Relaxed structures from a DFT study of the gas-phase protolysis ScCl3 + HI → ScCl2I + HCl

They can include metastable forms and fragments. Learned potentials proposed many of the starting structures.

The reactants' complex (3 Cl, 1 H, 1 I and 1 Sc atoms, singlet), relaxed in ωB97X-D3(BJ):
6
pbc="F F F"
Sc -0.246 0.863 -0.073
Cl 1.001 1.964 1.501
Cl 0.37 0.964 -2.267
Cl -2.434 0.393 0.363
I 1.032 -1.601 0.753
H 0.276 -2.583 -0.278
